Relaxed point defects in MgHgSe2 (I-42d)

Each is one defect in a periodic cell, named by the atoms that it adds and removes. Nearby atoms may have rearranged, and its site needn't be the most stable one. Unless it was free, the lattice is the bulk crystal's, which may come from another functional.

One Se vacancy (Hg12Mg12Se23, charge +2), relaxed in r2SCAN+rVV10:
47
Lattice="3.0051 -9.0152 -6.0737 3.0051 9.0152 -6.0737 9.0152 -3.0051 6.0737" pbc="T T T"
Mg 6.004 -2.997 -9.191
Mg 5.675 3.375 -8.757
Hg 9.352 -0.384 -8.706
Se 4.485 -4.406 -7.667
Se 4.483 1.539 -7.59
Se 7.442 -1.651 -7.538
Hg 6.395 -5.642 -6.445
Mg 3.052 -2.973 -6.113
Mg 9.013 2.993 -6.068
Mg 9.007 -3.034 -6.022
Hg 11.988 -0.027 -6.014
Hg 6.054 0.073 -6
Hg 5.979 5.89 -6.002
Se 4.396 -1.457 -4.594
Se 7.582 -4.483 -4.468
Se 13.605 -4.439 -4.525
Se 10.375 -1.475 -4.547
Se 7.648 1.52 -4.525
Se 4.393 4.429 -4.528
Mg 9.044 -6.05 -3.07
Mg 2.984 0.01 -3.06
Hg 11.897 -2.991 -3.032
Hg 5.975 -2.839 -3.037
Mg 9.03 0.031 -2.984
Hg 6.087 3.02 -3.006
Se 10.454 -10.557 -1.588
Se 7.532 -7.401 -1.511
Se 4.577 -4.564 -1.52
Se 10.5 -4.64 -1.531
Se 1.575 -1.474 -1.538
Se 7.535 -1.392 -1.495
Se 4.528 1.373 -1.543
Se 10.57 1.436 -1.516
Se 7.533 4.645 -1.5
Mg 11.664 5.635 -0.426
Hg 8.991 -3.059 -0.023
Mg 6.047 0.025 0.006
Mg 11.992 -0.049 0.002
Hg 9.044 3.014 -0.005
Se 10.657 -7.518 1.434
Se 7.412 -4.526 1.515
Se 10.593 -1.556 1.484
Se 4.573 -1.499 1.451
Se 7.453 1.512 1.495
Hg 9.039 -0.047 2.947
Hg 9.036 -6.022 2.962
Mg 5.982 -3.002 2.964

One Se vacancy (Hg12Mg12Se23, charge -2), relaxed in r2SCAN+rVV10:
47
Lattice="3.0051 -9.0152 -6.0737 3.0051 9.0152 -6.0737 9.0152 -3.0051 6.0737" pbc="T T T"
Mg 6.091 -2.983 -9.093
Mg 6.111 2.97 -8.941
Se 7.674 -1.59 -7.678
Se 4.642 -4.394 -7.553
Se 4.529 1.543 -7.522
Mg 3.064 -3.054 -6.104
Mg 8.91 -3.138 -6.069
Hg 6.097 -0.236 -6.108
Hg 11.977 -0.027 -6.118
Mg 3.038 3.013 -6.054
Hg 5.005 -7.005 -6.031
Se 7.461 -4.772 -4.731
Se 13.762 -4.389 -4.583
Se 10.385 -1.579 -4.575
Se 7.634 1.473 -4.611
Se 4.477 4.539 -4.595
Se 4.431 -1.565 -4.519
Mg 8.994 -6 -3.102
Hg 6.199 -3.163 -3.138
Mg 9.017 -0.015 -3.057
Hg 5.053 -7.952 -3.015
Hg 12.031 -2.996 -3.023
Mg 3.103 0.037 -3.028
Hg 6.008 2.936 -3.033
Se 10.533 -10.593 -1.595
Se 1.596 -1.463 -1.566
Se 7.545 4.635 -1.572
Se 7.567 -7.43 -1.546
Se 10.532 -4.635 -1.527
Se 7.521 -1.433 -1.527
Se 10.549 1.392 -1.542
Se 4.506 1.464 -1.474
Se 4.569 -4.527 -1.427
Mg 0.102 0.05 -0.161
Mg 6.109 -6.032 -0.012
Hg 9.064 -2.991 0.028
Mg 5.983 -0.007 -0.012
Hg 9.107 3.125 -0.04
Hg 3.224 -2.846 0.167
Se 7.487 1.559 1.433
Se 10.742 -7.66 1.522
Se 7.454 -4.503 1.564
Se 10.64 -1.47 1.557
Se 4.507 -1.2 1.695
Mg 5.95 -2.888 2.943
Hg 9.134 -6.078 3.004
Hg 9.064 0.192 3.094

One Se vacancy (Hg12Mg12Se23, charge -1, atomic moments summing to 0.6 μB), relaxed in r2SCAN+rVV10:
47
Lattice="3.0051 -9.0152 -6.0737 3.0051 9.0152 -6.0737 9.0152 -3.0051 6.0737" pbc="T T T"
Mg 6.048 -3.004 -9.081
Se 7.608 -1.532 -7.698
Se 4.578 1.557 -7.605
Se 4.619 -4.465 -7.523
Mg 3.034 -3.066 -6.108
Mg 8.906 -3.078 -6.095
Hg 6.062 -0.159 -6.069
Hg 11.936 -0.026 -6.126
Mg 3.07 3.003 -6.103
Hg 5.271 -6.75 -5.806
Se 7.449 -4.733 -4.745
Se 13.762 -4.393 -4.581
Se 10.361 -1.558 -4.569
Se 7.592 1.5 -4.557
Se 4.448 4.528 -4.577
Se 4.419 -1.572 -4.539
Hg 5.32 -8.266 -3.263
Mg 8.967 -5.992 -3.109
Hg 6.183 -3.123 -3.126
Mg 3.163 -6.078 -2.974
Hg 12.024 -3.003 -3.047
Mg 3.086 0.019 -3.049
Mg 9.002 0.002 -3.037
Hg 5.96 2.972 -2.979
Se 7.487 -7.42 -1.571
Se 10.578 -10.571 -1.537
Se 4.568 -4.579 -1.48
Se 10.523 -4.642 -1.548
Se 1.605 -1.434 -1.528
Se 7.509 -1.429 -1.516
Se 10.547 1.404 -1.532
Se 7.53 4.644 -1.546
Se 4.446 1.44 -1.437
Mg 0.155 0.082 -0.096
Mg 6.072 -6.022 0.026
Hg 9.069 -3.001 0.016
Mg 5.974 -0.019 0.005
Hg 9.098 3.118 -0.027
Hg 3.188 -2.92 0.147
Se 7.463 1.554 1.445
Se 10.709 -7.656 1.515
Se 10.66 -1.475 1.517
Se 7.453 -4.49 1.569
Se 4.496 -1.261 1.686
Hg 9.12 -6.058 3.02
Mg 5.986 -2.895 3.004
Hg 9.069 0.154 3.03

One Mg vacancy (Hg12Mg11Se24, charge -2), relaxed in r2SCAN+rVV10:
47
Lattice="3.0051 -9.0152 -6.0737 3.0051 9.0152 -6.0737 9.0152 -3.0051 6.0737" pbc="T T T"
Mg 5.968 -2.961 -9.178
Se 4.511 -4.405 -7.634
Se 7.525 -1.605 -7.622
Se 4.499 1.598 -7.616
Mg 9.027 -3.003 -6.093
Hg 6.009 -0.009 -6.113
Hg 5.86 -6.073 -5.953
Se 4.251 -7.663 -4.695
Se 13.791 -4.361 -4.679
Se 7.601 -4.52 -4.578
Se 4.392 -1.507 -4.55
Se 4.431 4.529 -4.584
Se 10.427 -1.528 -4.54
Se 7.593 1.504 -4.547
Hg 5.929 -8.866 -3.131
Mg 3.05 -6.075 -3.113
Hg 12.118 -3.149 -3.123
Mg 9.01 -6.017 -3.039
Hg 6.007 -3.021 -3.024
Mg 2.948 -0.043 -2.989
Mg 9.036 0.003 -3.044
Hg 5.981 3.042 -2.996
Se 7.526 -7.433 -1.503
Se 4.488 -4.632 -1.522
Se 10.508 -4.599 -1.515
Se 7.518 -1.401 -1.513
Se 4.473 1.417 -1.505
Se 10.525 1.418 -1.53
Se 7.552 4.588 -1.496
Se 10.654 -10.783 -1.404
Se 1.382 -1.267 -1.408
Hg 9.088 -9.169 -0.124
Hg 2.951 -2.876 -0.122
Mg 6.02 -6.011 0.011
Mg 12.02 -6.042 -0.015
Mg 5.987 0.007 0.002
Mg 12.021 0.005 -0.011
Hg 9.019 -3.005 0.069
Hg 9.162 3.076 0.15
Se 10.599 -7.55 1.489
Se 4.609 -1.498 1.543
Se 10.619 -1.472 1.544
Se 7.426 1.515 1.501
Se 7.421 -4.535 1.553
Hg 9.191 -5.962 3.125
Mg 6.055 -2.958 3.081
Hg 8.864 -0.072 3.145

One interstitial Se atom (Hg12Mg12Se25, charge -2), loosely relaxed in r2SCAN+rVV10:
49
Lattice="3.0051 -9.0152 -6.0737 3.0051 9.0152 -6.0737 9.0152 -3.0051 6.0737" pbc="T T T"
Se 5.176 -0.008 -9.721
Mg 5.845 2.463 -9.164
Mg 5.954 -2.54 -9.134
Se 4.573 -4.249 -7.676
Se 7.591 -1.46 -7.494
Se 4.177 1.984 -7.179
Hg 6.181 -5.907 -6.273
Hg 5.845 0.223 -6.254
Mg 9.013 -3.053 -6.144
Hg 5.94 5.781 -6.111
Mg 3.018 8.686 -6.058
Mg 2.995 -3.112 -6.02
Hg 12.07 -0.156 -6.001
Se 4.652 -7.489 -4.874
Se 7.741 1.358 -4.719
Se 10.503 -1.76 -4.596
Se 4.453 -1.534 -4.644
Se 7.656 -4.497 -4.549
Se 4.618 4.565 -4.182
Mg 8.917 -0.35 -3.275
Hg 6.024 -8.996 -3.187
Hg 6.249 2.825 -3.21
Mg 9.004 -6.074 -3.063
Mg 3.048 -0.01 -3.15
Hg 5.81 -3.192 -3.038
Hg 11.975 2.735 -2.945
Hg 11.883 -3.097 -2.596
Se 10.245 1.127 -1.811
Se 1.609 -1.532 -1.688
Se 4.387 -4.891 -1.625
Se 7.412 -1.561 -1.586
Se 4.607 1.354 -1.644
Se 7.503 4.6 -1.589
Se 10.594 -10.753 -1.495
Se 7.594 -7.538 -1.529
Se 10.342 -4.717 -1.332
Mg 6.086 -6.055 -0.098
Mg 5.969 -0.091 -0.055
Hg 8.774 2.926 -0.085
Hg 8.934 -2.869 0.182
Mg 11.798 0.652 0.258
Se 11.208 3.197 0.621
Se 4.613 -1.625 1.446
Se 7.439 -4.608 1.528
Se 10.629 -1.371 1.539
Se 7.349 1.367 1.533
Se 10.687 -7.701 1.558
Mg 6.06 -3.044 3.003
Hg 9.047 -0.006 3.186

One interstitial Se atom (Hg12Mg12Se25, charge -1, atomic moments summing to 0.7 μB), relaxed in r2SCAN+rVV10:
49
Lattice="3.0051 -9.0152 -6.0737 3.0051 9.0152 -6.0737 9.0152 -3.0051 6.0737" pbc="T T T"
Se 5.098 -0.29 -9.709
Mg 5.897 2.499 -9.199
Mg 6.016 -2.738 -9.107
Se 4.571 -4.32 -7.652
Se 7.608 -1.55 -7.483
Se 4.277 1.867 -7.281
Hg 6.176 -5.928 -6.2
Hg 5.919 0.12 -6.224
Hg 6.006 5.858 -6.177
Mg 9.049 -3.057 -6.068
Mg 3.056 8.813 -6.102
Mg 3.017 -3.108 -6.032
Hg 12.071 -0.087 -6.041
Se 4.63 -7.518 -4.801
Se 7.713 1.39 -4.67
Se 10.487 -1.646 -4.566
Se 4.464 -1.544 -4.636
Se 7.667 -4.513 -4.522
Se 4.567 4.573 -4.336
Mg 8.938 -0.241 -3.175
Mg 3.078 0.006 -3.164
Hg 6.151 2.855 -3.209
Hg 6.01 -9.069 -3.134
Mg 9 -6.095 -3.04
Hg 5.844 -3.174 -3.033
Hg 12.05 2.835 -3.008
Hg 11.749 -3.009 -2.628
Se 1.624 -1.467 -1.685
Se 10.342 1.25 -1.735
Se 4.405 -4.868 -1.628
Se 7.427 -1.531 -1.574
Se 4.586 1.371 -1.617
Se 7.454 4.615 -1.61
Se 10.564 -10.724 -1.505
Se 7.55 -7.537 -1.531
Se 10.353 -4.738 -1.335
Mg 6.064 -6.054 -0.079
Mg 5.964 -0.087 -0.051
Hg 8.646 2.886 -0.109
Hg 8.929 -2.902 0.146
Mg 11.855 0.498 0.187
Se 11.067 3.433 0.626
Se 7.431 -4.602 1.527
Se 4.61 -1.622 1.453
Se 10.641 -1.407 1.5
Se 10.698 -7.688 1.554
Se 7.349 1.341 1.557
Mg 6.05 -3.053 3.007
Hg 9.078 -0.046 3.162

One interstitial Mg atom (Hg12Mg13Se24, charge +2), relaxed in r2SCAN+rVV10:
49
Lattice="3.0051 -9.0152 -6.0737 3.0051 9.0152 -6.0737 9.0152 -3.0051 6.0737" pbc="T T T"
Mg 6.052 -3.017 -9.117
Hg 8.969 0.017 -9.083
Se 7.533 -1.625 -7.592
Se 4.596 1.568 -7.596
Se 4.567 -4.34 -7.522
Mg 9.049 -3.001 -6.095
Hg 6.082 -0.035 -6.083
Mg 3.199 2.988 -6.073
Mg 3.017 -8.98 -6.037
Hg 6.041 -5.969 -5.984
Mg 3.025 -2.974 -6.014
Hg 11.956 0.034 -6.049
Se 10.442 -1.534 -4.556
Se 7.643 1.502 -4.583
Se 4.428 -7.48 -4.545
Se 7.678 -4.474 -4.521
Se 13.668 -4.471 -4.496
Se 4.412 -1.425 -4.523
Se 4.464 4.516 -4.533
Hg 5.875 -3.127 -3.171
Mg 9.034 -0.009 -3.119
Hg 6.04 2.943 -3.074
Mg 3.048 -5.993 -3.012
Mg 9.048 -6.008 -3.022
Hg 12.049 -2.948 -3.009
Mg 2.977 0.036 -3.006
Se 7.537 -7.41 -1.553
Se 7.495 4.604 -1.572
Se 10.463 -10.64 -1.462
Se 4.52 -4.576 -1.475
Se 10.577 -4.618 -1.533
Se 1.513 -1.374 -1.472
Se 7.519 -1.348 -1.46
Se 10.545 1.362 -1.475
Se 4.449 1.484 -1.54
Hg 9.108 3.267 -0.053
Mg 6.04 -6.031 -0.034
Hg 8.987 -3.213 -0.02
Hg 3.028 -2.977 0.044
Mg 5.835 0.043 -0.012
Mg 9.028 0.027 0.101
Se 10.632 -7.541 1.52
Se 10.563 -1.432 1.498
Se 7.474 1.486 1.474
Se 7.382 -4.544 1.561
Se 4.583 -1.47 1.554
Hg 9.208 -5.873 2.922
Mg 5.995 -2.976 3.023
Hg 8.986 0.056 3.387

One interstitial Hg atom (Hg13Mg12Se24, charge +2), loosely relaxed in r2SCAN+rVV10:
49
Lattice="3.0051 -9.0152 -6.0737 3.0051 9.0152 -6.0737 9.0152 -3.0051 6.0737" pbc="T T T"
Mg 6.067 -3.221 -9.096
Hg 8.987 0.054 -9.073
Se 7.467 -1.626 -7.682
Se 4.46 -4.45 -7.573
Se 4.639 1.592 -7.541
Mg 8.974 -2.972 -6.18
Hg 6.005 -0.149 -6.065
Mg 3.092 2.906 -6.052
Mg 3.172 -8.979 -5.987
Hg 6.064 -5.882 -6.003
Hg 6.024 5.813 -6.039
Se 7.687 -4.432 -4.552
Se 10.53 -1.662 -4.636
Se 7.739 1.338 -4.647
Se 4.481 -7.406 -4.532
Se 4.4 -1.545 -4.529
Se 4.488 4.327 -4.493
Se 13.818 -4.387 -4.326
Hg 5.992 2.519 -3.174
Mg 9.127 -0.175 -3.142
Mg 3.016 -5.97 -3.043
Mg 9.028 -5.953 -3.047
Hg 6.025 -3.001 -3.021
Mg 3.006 -0.036 -3.025
Hg 11.994 -2.908 -2.78
Se 10.725 1.277 -1.69
Se 7.35 4.571 -1.726
Se 7.593 -7.447 -1.546
Se 4.565 -4.633 -1.534
Se 10.512 -4.625 -1.478
Se 7.528 -1.352 -1.528
Se 4.434 1.386 -1.453
Se 10.464 -10.781 -1.386
Se 1.584 -1.436 -1.42
Mg 6.049 -6.076 -0.063
Mg 11.999 -6.046 0.039
Hg 8.948 -3.021 -0.023
Mg 5.856 -0.138 -0.008
Hg 8.934 1.409 0.007
Hg 9.126 4.406 -0.015
Hg 9.048 -8.973 0.061
Se 7.324 -4.487 1.483
Se 10.605 -1.563 1.501
Se 4.45 -1.543 1.518
Se 10.56 -7.468 1.597
Se 7.242 1.152 1.769
Hg 9.107 -5.662 2.937
Mg 5.95 -2.938 2.97
Hg 9.142 -0.312 3.309

Se in place of one Mg atom (Hg12Mg11Se25, charge +2), relaxed in r2SCAN+rVV10:
48
Lattice="3.0051 -9.0152 -6.0737 3.0051 9.0152 -6.0737 9.0152 -3.0051 6.0737" pbc="T T T"
Mg 6.024 -2.959 -9.159
Mg 5.969 2.957 -9.166
Hg 9.057 -0.177 -9.006
Se 4.505 -4.35 -7.631
Se 7.438 -1.599 -7.552
Se 4.545 1.591 -7.576
Hg 6.13 -5.89 -6.243
Mg 8.968 -3.032 -6.085
Mg 3.022 2.982 -6.07
Hg 5.981 0.003 -5.96
Hg 11.876 0.176 -5.951
Hg 6.171 5.809 -5.932
Se 4.504 -7.558 -4.624
Se 13.514 -4.447 -4.592
Se 10.377 -1.505 -4.594
Se 7.623 1.524 -4.558
Se 7.562 -4.493 -4.538
Se 4.357 -1.502 -4.513
Se 4.39 4.485 -4.532
Mg 9.005 -6.005 -3.086
Hg 11.951 2.972 -3.068
Hg 5.995 -2.947 -3.007
Mg 2.982 0.032 -3.014
Mg 8.998 -0.001 -3.05
Hg 6.029 2.99 -3.034
Hg 11.902 -2.844 -2.914
Se 7.476 -7.401 -1.59
Se 4.505 -4.656 -1.601
Se 10.51 -4.626 -1.56
Se 10.511 -10.489 -1.462
Se 7.526 -1.404 -1.517
Se 4.532 1.381 -1.523
Se 10.533 1.373 -1.518
Se 7.5 4.637 -1.537
Se 1.56 -1.512 -1.439
Hg 8.917 2.925 -0.14
Mg 5.999 -6.005 -0.029
Mg 12.019 -5.978 -0.015
Hg 9.016 -3.03 -0.043
Mg 6.038 -0.008 0.001
Se 10.629 -7.481 1.517
Se 7.427 -4.511 1.5
Se 4.654 -1.517 1.532
Se 10.61 -1.538 1.496
Se 7.431 1.495 1.525
Hg 9.124 0.043 2.961
Mg 6.065 -3.027 3.055
Se 9.016 -3.015 6.058

Se in place of one Mg atom (Hg12Mg11Se25, charge -2), relaxed in r2SCAN+rVV10:
48
Lattice="3.0051 -9.0152 -6.0737 3.0051 9.0152 -6.0737 9.0152 -3.0051 6.0737" pbc="T T T"
Mg 5.891 -2.911 -9.046
Se 4.4 -4.377 -7.585
Se 7.505 -1.522 -7.6
Se 4.468 1.683 -7.644
Mg 9.014 -2.953 -6.114
Hg 5.931 0.054 -6.128
Mg 8.945 3.016 -6.062
Mg 3.05 3.145 -6.114
Hg 5.753 -6.033 -5.92
Hg 6.098 6.21 -5.275
Se 4.132 -7.69 -4.751
Se 7.598 -4.522 -4.666
Se 13.758 -4.341 -4.61
Se 4.364 -1.448 -4.614
Se 10.397 -1.494 -4.539
Se 7.538 1.539 -4.523
Se 4.362 4.474 -4.328
Mg 2.958 -6.002 -3.202
Hg 11.678 3.158 -3.163
Hg 12.062 -3.098 -3.09
Hg 5.986 -3.019 -3.125
Hg 5.744 -8.529 -2.958
Mg 8.949 -5.978 -3.049
Mg 2.83 -0.137 -2.961
Mg 8.983 0.021 -3.049
Mg 9.083 6.088 -2.858
Hg 5.956 2.889 -2.797
Se 4.622 -4.79 -1.723
Se 2.612 -2.625 -1.702
Se 7.429 -1.368 -1.559
Se 10.434 -4.551 -1.52
Se 10.433 1.457 -1.507
Se 7.537 4.581 -1.465
Se 7.531 -7.37 -1.423
Se 4.323 1.336 -1.43
Se 10.713 -10.728 -1.344
Hg 9.092 -9.128 -0.114
Mg 11.914 -5.99 0.009
Hg 9.059 -2.827 0.016
Mg 5.924 -0.019 0.015
Hg 9.115 3.099 0.249
Se 7.201 -4.279 1.351
Se 10.433 -7.432 1.509
Se 10.675 -1.391 1.51
Se 7.367 1.518 1.51
Se 4.708 -1.202 1.936
Hg 8.867 -0.073 3.074
Se 9.792 -3.96 4.438

Se in place of one Mg atom (Hg12Mg11Se25, charge +1, atomic moments summing to 0.7 μB), relaxed in r2SCAN+rVV10:
48
Lattice="3.0051 -9.0152 -6.0737 3.0051 9.0152 -6.0737 9.0152 -3.0051 6.0737" pbc="T T T"
Mg 6.059 -2.961 -9.146
Se 4.569 -4.352 -7.6
Se 7.515 -1.571 -7.605
Se 4.566 1.62 -7.561
Mg 3.039 -2.97 -6.101
Mg 9.019 -3.01 -6.13
Mg 3.01 2.991 -6.069
Hg 6.03 -5.977 -6.028
Hg 6.019 -0.039 -6.017
Hg 11.918 0.191 -5.977
Hg 6.207 5.837 -5.911
Se 4.393 -7.524 -4.639
Se 7.625 -4.456 -4.561
Se 10.395 -1.482 -4.602
Se 7.613 1.52 -4.564
Se 13.443 -4.522 -4.522
Se 4.39 -1.494 -4.518
Se 4.403 4.485 -4.545
Hg 5.929 -8.96 -3.078
Mg 3.022 -6.036 -3.076
Mg 9.02 -5.97 -3.065
Mg 9.005 0.009 -3.056
Hg 6.042 -2.951 -3.02
Mg 3.008 0.039 -3.011
Hg 5.992 2.957 -3.016
Hg 12.039 2.969 -3.037
Mg 9.024 5.988 -3.047
Hg 11.928 -2.81 -2.916
Se 7.493 -7.38 -1.579
Se 4.548 -4.63 -1.573
Se 10.437 -10.479 -1.534
Se 10.531 -4.595 -1.537
Se 1.638 -1.56 -1.489
Se 7.548 -1.395 -1.502
Se 4.501 1.405 -1.478
Se 10.529 1.384 -1.524
Se 7.519 4.589 -1.542
Se 11.69 5.678 -0.329
Hg 8.906 2.884 -0.06
Mg 6.022 -6.008 -0.01
Hg 9.013 -3.035 0.008
Mg 6.009 -0.028 -0.005
Se 10.668 -7.488 1.503
Se 7.438 -4.532 1.537
Se 10.611 -1.517 1.523
Se 4.618 -1.477 1.566
Se 7.387 1.456 1.557
Hg 9.133 0.075 3.026

Se in place of one Mg atom (Hg12Mg11Se25, charge -1, atomic moments summing to 0.7 μB), relaxed in r2SCAN+rVV10:
48
Lattice="3.0051 -9.0152 -6.0737 3.0051 9.0152 -6.0737 9.0152 -3.0051 6.0737" pbc="T T T"
Mg 5.893 -2.905 -9.112
Se 4.412 -4.348 -7.607
Se 7.497 -1.547 -7.628
Se 4.457 1.626 -7.637
Mg 8.982 -2.968 -6.109
Hg 5.969 0.029 -6.129
Mg 8.988 2.989 -6.028
Hg 5.728 -5.98 -5.903
Hg 6.168 6.112 -5.275
Se 4.144 -7.661 -4.728
Se 13.772 -4.338 -4.687
Se 7.558 -4.497 -4.615
Se 10.387 -1.513 -4.552
Se 4.36 -1.444 -4.585
Se 7.539 1.522 -4.523
Se 4.359 4.48 -4.447
Mg 2.941 -6.026 -3.163
Hg 11.629 3.066 -3.161
Hg 12.077 -3.105 -3.136
Hg 5.949 -3.038 -3.054
Mg 8.969 -0.014 -3.056
Mg 8.934 -5.972 -3.036
Mg 2.912 0.03 -2.991
Hg 5.75 -8.544 -2.946
Hg 5.982 2.937 -2.85
Mg 9.072 6.111 -2.868
Se 2.723 -2.456 -1.801
Se 4.539 -4.774 -1.602
Se 0.817 -1.04 -1.566
Se 10.462 -4.556 -1.541
Se 7.428 -1.388 -1.543
Se 10.394 1.419 -1.49
Se 7.523 4.605 -1.477
Se 7.548 -7.398 -1.413
Se 4.351 1.434 -1.42
Se 10.717 -10.746 -1.338
Hg 9.108 -9.152 -0.056
Mg 12.013 0.054 -0.062
Mg 11.92 -5.986 0.011
Hg 9.075 -2.873 -0.012
Mg 5.944 0.019 -0.019
Hg 9.077 3.109 0.242
Se 7.235 -4.298 1.39
Se 10.452 -7.437 1.534
Se 10.603 -1.383 1.545
Se 7.35 1.539 1.513
Se 4.704 -1.203 1.865
Hg 8.802 -0.013 3.13

Mg in place of one Se atom (Hg12Mg13Se23, charge +2), relaxed in r2SCAN+rVV10:
48
Lattice="3.0051 -9.0152 -6.0737 3.0051 9.0152 -6.0737 9.0152 -3.0051 6.0737" pbc="T T T"
Mg 6.026 -3.251 -9.07
Mg 6.057 -0.065 -8.993
Mg 5.917 3.268 -8.933
Se 7.518 -1.646 -7.671
Se 4.603 1.49 -7.638
Se 4.491 -4.58 -7.545
Hg 6.414 -5.776 -6.254
Mg 3.094 -3.038 -6.063
Mg 9.024 -2.994 -6.061
Mg 3.073 2.986 -6.089
Hg 6.257 -0.199 -5.785
Se 10.412 -1.403 -4.634
Se 4.487 4.48 -4.612
Se 4.402 -1.511 -4.508
Se 7.698 1.546 -4.522
Se 13.658 -4.521 -4.448
Se 7.66 -4.438 -4.438
Hg 5.408 -8.042 -3.752
Hg 11.71 -2.988 -3.079
Hg 6.02 3.004 -3.051
Mg 9.043 -6.049 -2.982
Mg 3.008 0.036 -3.011
Mg 9.068 0.028 -2.991
Hg 5.991 -2.915 -2.929
Se 7.394 -7.462 -1.692
Se 10.662 1.431 -1.56
Se 10.516 -10.617 -1.527
Se 10.547 -4.651 -1.461
Se 1.64 -1.492 -1.509
Se 7.561 -1.366 -1.47
Se 4.592 1.35 -1.49
Se 7.521 4.627 -1.514
Se 4.565 -4.56 -1.423
Mg 11.803 5.647 -0.32
Hg 8.947 -8.915 -0.187
Hg 8.853 2.768 -0.24
Mg 6.136 -6.035 -0.031
Hg 8.972 -3.06 0.007
Mg 6.036 -0.06 0.119
Hg 3.254 -2.904 0.212
Se 10.629 -7.56 1.433
Se 10.686 -1.557 1.435
Se 7.375 -4.465 1.567
Se 7.488 1.492 1.572
Se 4.435 -1.202 1.731
Hg 9.123 -5.93 2.925
Hg 9.074 -0.159 2.946
Mg 5.908 -2.878 2.996

Mg in place of one Se atom (Hg12Mg13Se23, charge +4), loosely relaxed in r2SCAN+rVV10:
48
Lattice="3.0051 -9.0152 -6.0737 3.0051 9.0152 -6.0737 9.0152 -3.0051 6.0737" pbc="T T T"
Mg 6.089 -3.199 -9.252
Hg 9.447 -0.345 -8.768
Mg 5.774 -0.105 -8.767
Mg 5.49 3.639 -8.631
Se 4.541 -4.466 -7.688
Se 7.412 -1.572 -7.59
Se 4.469 1.579 -7.578
Hg 6.427 -5.662 -6.391
Mg 3.114 -3.004 -6.199
Hg 6.065 5.841 -6.068
Mg 9.021 -2.993 -6.01
Hg 6.027 0.17 -5.483
Se 10.395 -1.342 -4.66
Se 4.342 -1.49 -4.574
Se 4.51 4.34 -4.597
Se 7.6 -4.419 -4.478
Se 7.765 1.661 -4.466
Se 13.642 -4.449 -4.446
Mg 9.049 -6.019 -3.125
Hg 11.553 -2.989 -3.097
Hg 6.028 -2.773 -3.017
Mg 2.988 0.045 -3.02
Mg 9.145 0.106 -2.977
Hg 6.104 3.055 -2.885
Se 10.501 -10.604 -1.617
Se 4.621 -4.569 -1.627
Se 10.726 1.536 -1.57
Se 7.585 -7.396 -1.545
Se 10.475 -4.658 -1.503
Se 1.62 -1.482 -1.517
Se 7.583 -1.295 -1.542
Se 4.563 1.378 -1.521
Se 7.581 4.71 -1.459
Mg 11.615 5.514 -0.483
Hg 8.846 2.741 -0.243
Mg 6.041 -5.999 -0.1
Hg 8.906 -3.029 -0.079
Hg 9.127 -9.009 -0.044
Mg 6.078 0.032 0.029
Mg 11.91 -0.014 0.062
Se 10.687 -7.467 1.378
Se 10.601 -1.631 1.436
Se 4.571 -1.516 1.404
Se 7.372 -4.5 1.456
Se 7.503 1.476 1.555
Hg 9.153 -5.825 2.793
Mg 5.989 -2.976 2.928
Hg 9.131 -0.136 2.96

Mg in place of one Se atom (Hg12Mg13Se23, charge +3, atomic moments summing to 0.5 μB), relaxed in r2SCAN+rVV10:
48
Lattice="3.0051 -9.0152 -6.0737 3.0051 9.0152 -6.0737 9.0152 -3.0051 6.0737" pbc="T T T"
Mg 5.981 -3.227 -9.131
Mg 6.143 0.019 -9.009
Mg 5.61 3.551 -8.739
Se 4.497 -4.558 -7.569
Se 7.402 -1.69 -7.557
Se 4.603 1.503 -7.635
Hg 6.48 -5.706 -6.317
Mg 3.098 -3.016 -6.115
Mg 3.029 2.946 -6.064
Mg 9.05 -3.006 -6.025
Hg 6.114 5.97 -5.98
Hg 6.162 -0.078 -5.69
Se 10.404 -1.402 -4.602
Se 4.464 4.433 -4.589
Se 4.338 -1.481 -4.521
Se 7.716 1.576 -4.503
Se 7.627 -4.4 -4.434
Se 13.677 -4.445 -4.421
Hg 5.903 -8.781 -3.173
Mg 9.059 -6.002 -3.058
Hg 11.711 -2.986 -3.049
Hg 5.982 -2.805 -2.968
Mg 2.979 0.075 -3.009
Mg 9.109 0.076 -2.977
Hg 6.08 3.055 -3.005
Se 10.509 -10.601 -1.594
Se 7.527 -7.402 -1.584
Se 10.725 1.469 -1.561
Se 4.595 -4.559 -1.523
Se 10.522 -4.644 -1.476
Se 1.612 -1.48 -1.533
Se 7.584 -1.332 -1.506
Se 4.591 1.381 -1.529
Se 7.57 4.644 -1.472
Mg 11.62 5.508 -0.476
Hg 8.895 2.74 -0.222
Hg 8.988 -9.04 -0.11
Mg 6.067 -6.019 -0.045
Hg 8.93 -3.062 -0.035
Mg 6.068 0.004 0.043
Se 10.606 -7.51 1.373
Se 10.63 -1.584 1.421
Se 7.342 -4.464 1.518
Se 4.528 -1.383 1.524
Se 7.486 1.497 1.559
Hg 9.115 -5.869 2.832
Hg 9.109 -0.117 2.937
Mg 5.925 -2.916 2.983
